Relaxed crystal structures

FeAlN (P4/mmm), relaxed in r2SCAN:
{"group": "P4/mmm", "cell": {"a": 2.874, "c": 10.614}, "sites": [["Al", "1a", 0, 0, 0], ["N", "1c", 0.5, 0.5, 0], ["N", "2g", 0, 0, 0.1879], ["Al", "2h", 0.5, 0.5, 0.1927], ["Fe", "2g", 0, 0, 0.3775], ["Fe", "1d", 0.5, 0.5, 0.5]]}

Fe3Al2O2N (P-3m1), relaxed in r2SCAN:
{"group": "P-3m1", "cell": {"a": 2.817, "c": 11.966}, "sites": [["N", "1a", 0, 0, 0], ["Al", "2d", "1/3", "2/3", 0.0979], ["O", "2d", "2/3", "1/3", 0.1792], ["Fe", "2d", "2/3", "1/3", 0.3442], ["Fe", "1b", 0, 0, 0.5]]}

Fe3Al2CO2 (P-3m1), relaxed in r2SCAN:
{"group": "P-3m1", "cell": {"a": 2.827, "c": 12.199}, "sites": [["C", "1a", 0, 0, 0], ["Al", "2d", "1/3", "2/3", 0.1062], ["O", "2d", "2/3", "1/3", 0.1885], ["Fe", "2d", "2/3", "1/3", 0.3475], ["Fe", "1b", 0, 0, 0.5]]}

Fe3Al2N3 (P-3m1), relaxed in r2SCAN:
{"group": "P-3m1", "cell": {"a": 2.89, "c": 11.773}, "sites": [["N", "1a", 0, 0, 0], ["Al", "2d", "1/3", "2/3", 0.1018], ["N", "2d", "2/3", "1/3", 0.188], ["Fe", "2d", "2/3", "1/3", 0.338], ["Fe", "1b", 0, 0, 0.5]]}

Fe3Al2O2N (I-4m2), relaxed in r2SCAN:
{"group": "I-4m2", "cell": {"a": 2.953, "c": 20.711}, "sites": [["N", "2a", 0, 0, 0], ["Al", "4f", 0, 0.5, 0.0545], ["O", "4e", 0, 0, 0.3983], ["Fe", "4f", 0, 0.5, 0.8164], ["Fe", "2c", 0, 0.5, 0.25]]}

Fe5Al4O2N3 (P-4m2), relaxed in r2SCAN:
{"group": "P-4m2", "cell": {"a": 3.006, "c": 17.831}, "sites": [["N", "1a", 0, 0, 0], ["Al", "2g", 0, 0.5, 0.0629], ["N", "2f", 0.5, 0.5, 0.1258], ["Al", "2g", 0, 0.5, 0.8118], ["O", "2e", 0, 0, 0.241], ["Fe", "2e", 0, 0, 0.3495], ["Fe", "2f", 0.5, 0.5, 0.4231], ["Fe", "1d", 0, 0, 0.5]]}
